Relaxed structures: I4/mcm Co2B(101) on F-43m GaP(110)

4 cells of Co2B(101) on 3 of GaP(110), with [10-1] along [1-1-2]; the film is strained by +2.5% and −4.2% in the plane and +0.9% along its normal. The learned potential PET-MAD placed the film on the substrate, for up to three pairs of terminations. DFT then relaxed up to 6 Å on each side of the interface, with the rest of the substrate held and the rest of the film rigid, and the same atoms of each slab alone.

The interface (28 B, 56 Co, 30 Ga and 30 P atoms), relaxed in r2SCAN+rVV10:
144
Lattice="3.8427 5.4344 0 -7.6854 5.4344 0 0 0 43.2" pbc="T T F"
P -0.006 1.202 6.903
P -3.849 6.637 6.903
P -0.006 6.637 6.903
Ga -1.927 2.338 7.503
Ga -5.77 7.773 7.503
Ga -1.927 7.773 7.503
Ga 0 0.001 8.953
P -5.766 4.078 9.039
P -1.923 4.078 9.039
P 1.919 4.078 9.039
Ga -3.843 5.435 8.953
Ga -0.001 5.435 8.953
P -0.001 1.336 10.93
P -3.843 6.77 10.93
P -0.001 6.77 10.93
Ga -1.92 2.704 10.967
Ga -5.763 8.138 10.967
Ga -1.92 8.138 10.967
Ga 0 0 12.866
P -5.764 4.076 12.866
P -1.921 4.076 12.866
P 1.921 4.076 12.866
Ga -3.843 5.434 12.866
Ga 0 5.434 12.866
P 0 1.359 14.787
Ga -1.921 2.717 14.787
Ga 1.921 2.717 14.787
P -3.843 6.793 14.787
P 0 6.793 14.787
Ga -1.921 8.152 14.787
Ga 0 0 16.709
P -5.764 4.076 16.709
P -1.921 4.076 16.709
P 1.921 4.076 16.709
Ga -3.843 5.434 16.709
Ga 0 5.434 16.709
P 0 1.359 18.63
Ga -1.921 2.717 18.63
Ga 1.921 2.717 18.63
P -3.843 6.793 18.63
P 0 6.793 18.63
Ga -1.921 8.152 18.63
P -5.77 4.093 20.542
P -1.88 4.111 20.505
Ga -3.828 5.406 20.506
Ga 3.826 5.428 20.549
Ga 0.034 5.465 20.568
P 1.915 4.053 20.652
Ga -1.898 2.811 22.44
P -3.83 6.788 22.375
P 0.039 6.914 22.428
P -0.021 1.37 22.467
Ga -1.949 8.189 22.47
Ga -5.726 8.099 22.636
P -1.847 4.315 24.228
Ga -3.908 5.461 24.263
Ga 3.611 5.542 24.388
Ga -0.003 5.814 24.478
P -1.986 9.388 24.542
P -5.417 8.287 25.111
Co -5.744 6.145 25.909
Co 1.891 4.835 25.985
Co -1.766 7.654 26.019
Co -1.855 3.358 26.17
B -3.926 7.26 26.22
Co -3.509 9.348 26.264
B -0.145 0.59 26.443
B -3.917 3.263 26.431
Co 0.458 2.618 26.514
B -0.077 4.596 26.481
Co -3.373 5.32 26.586
Co 0.435 6.737 26.609
Co -1.361 1.468 27.724
Co -5.253 4.188 27.653
Co -1.367 5.536 27.695
Co -5.204 8.286 27.678
B 3.008 4.911 27.775
B -4.706 6.254 27.766
B -0.842 3.533 27.916
B -0.887 7.61 27.906
Co -2.967 7.397 28.111
Co 0.935 4.679 28.245
Co -6.763 6.009 28.183
Co -2.956 3.311 28.25
Co 0.354 2.554 29.288
Co -3.499 5.307 29.282
Co 0.346 6.645 29.31
Co -3.522 9.36 29.267
B -1.723 6.444 29.542
B -1.715 2.332 29.59
B 2.123 3.663 29.601
B -5.573 5.03 29.587
Co -1.23 4.417 29.816
Co 2.619 5.752 29.816
Co -5.074 7.1 29.774
Co -1.249 8.484 29.793
Co -3.032 3.197 30.904
Co 0.811 4.556 30.904
Co -6.874 5.915 30.904
Co -3.032 7.273 30.904
B 1.304 2.55 31.169
B -2.539 5.268 31.169
B 1.304 6.626 31.169
B -2.539 9.343 31.169
Co -0.751 2.346 31.433
Co -4.594 5.064 31.433
Co -0.751 6.422 31.433
Co -4.594 9.139 31.433
Co -1.305 4.311 32.526
Co 2.538 5.669 32.526
Co -5.147 7.028 32.526
Co -1.305 8.386 32.526
B 0.483 1.389 32.79
B -3.36 4.107 32.79
B 0.483 5.465 32.79
B -3.36 8.182 32.79
Co -2.867 2.101 33.054
Co 0.976 3.46 33.054
Co -6.71 4.818 33.054
Co -2.867 6.177 33.054
Co -0.831 2.234 34.146
Co -4.673 4.952 34.146
Co -0.831 6.31 34.146
Co -4.673 9.027 34.146
B -0.338 4.304 34.411
B 3.505 5.663 34.411
B -4.181 7.022 34.411
B -0.338 8.38 34.411
Co -2.393 4.101 34.675
Co 1.45 5.459 34.675
Co -6.236 6.818 34.675
Co -2.393 8.176 34.675
Co 0.897 3.348 35.767
Co -2.946 6.065 35.767
Co 0.897 7.423 35.767
Co -2.946 10.141 35.767
B -1.159 3.144 36.032
B 2.684 4.502 36.032
B -5.001 5.861 36.032
B -1.159 7.219 36.032
Co -0.666 1.138 36.296
Co -4.508 3.855 36.296
Co -0.666 5.214 36.296
Co -4.508 7.931 36.296

The strained slab of I4/mcm Co2B(101) alone (28 B and 56 Co atoms), relaxed in r2SCAN+rVV10:
84
Lattice="3.8427 5.4344 0 -7.6854 5.4344 0 0 0 24" pbc="T T F"
Co -1.864 3.524 6.933
Co 1.979 4.882 6.933
Co -5.707 6.241 6.933
Co -1.864 7.599 6.933
B -0.1 0.554 7.207
B -3.943 3.271 7.207
B -0.1 4.63 7.207
B -3.943 7.347 7.207
Co 0.435 2.653 7.385
Co -3.408 5.37 7.385
Co 0.435 6.729 7.385
Co -3.408 9.446 7.385
Co -1.364 1.486 8.486
Co -5.207 4.203 8.486
Co -1.364 5.562 8.486
Co -5.207 8.279 8.486
B -0.863 3.552 8.729
B 2.98 4.91 8.729
B -4.705 6.269 8.729
B -0.863 7.628 8.729
Co -2.944 3.325 9.034
Co 0.899 4.684 9.034
Co -6.787 6.043 9.034
Co -2.944 7.401 9.034
Co 0.365 2.585 10.124
Co -3.478 5.302 10.124
Co 0.365 6.661 10.124
Co -3.478 9.378 10.124
B -1.694 2.353 10.389
B 2.149 3.711 10.389
B -5.536 5.07 10.389
B -1.694 6.428 10.389
Co -1.218 4.421 10.631
Co 2.624 5.78 10.631
Co -5.061 7.139 10.631
Co -1.218 8.497 10.631
Co -3.013 3.207 11.736
Co 0.829 4.565 11.736
Co -6.856 5.924 11.736
Co -3.013 7.282 11.736
B 1.322 2.559 12
B -2.521 5.277 12
B 1.322 6.635 12
B -2.521 9.352 12
Co -0.733 2.356 12.264
Co -4.576 5.073 12.264
Co -0.733 6.431 12.264
Co -4.576 9.149 12.264
Co -1.286 4.32 13.357
Co 2.557 5.678 13.357
Co -5.129 7.037 13.357
Co -1.286 8.396 13.357
B 0.501 1.399 13.621
B -3.341 4.116 13.621
B 0.501 5.474 13.621
B -3.341 8.192 13.621
Co -2.849 2.11 13.885
Co 0.994 3.469 13.885
Co -6.691 4.827 13.885
Co -2.848 6.186 13.885
Co -0.812 2.244 14.977
Co -4.655 4.961 14.977
Co -0.812 6.319 14.977
Co -4.655 9.037 14.977
B -0.32 0.238 15.242
B -4.162 2.955 15.242
B -0.319 4.314 15.242
B -4.162 7.031 15.242
Co -2.375 4.11 15.506
Co 1.468 5.468 15.506
Co -6.217 6.827 15.506
Co -2.375 8.186 15.506
Co 0.915 3.357 16.599
Co -2.928 6.074 16.599
Co 0.915 7.433 16.599
Co -2.928 10.15 16.599
B -1.14 3.153 16.863
B 2.702 4.511 16.863
B -4.983 5.87 16.863
B -1.14 7.229 16.863
Co -0.647 1.147 17.127
Co -4.49 3.864 17.127
Co -0.647 5.223 17.127
Co -4.49 7.94 17.127
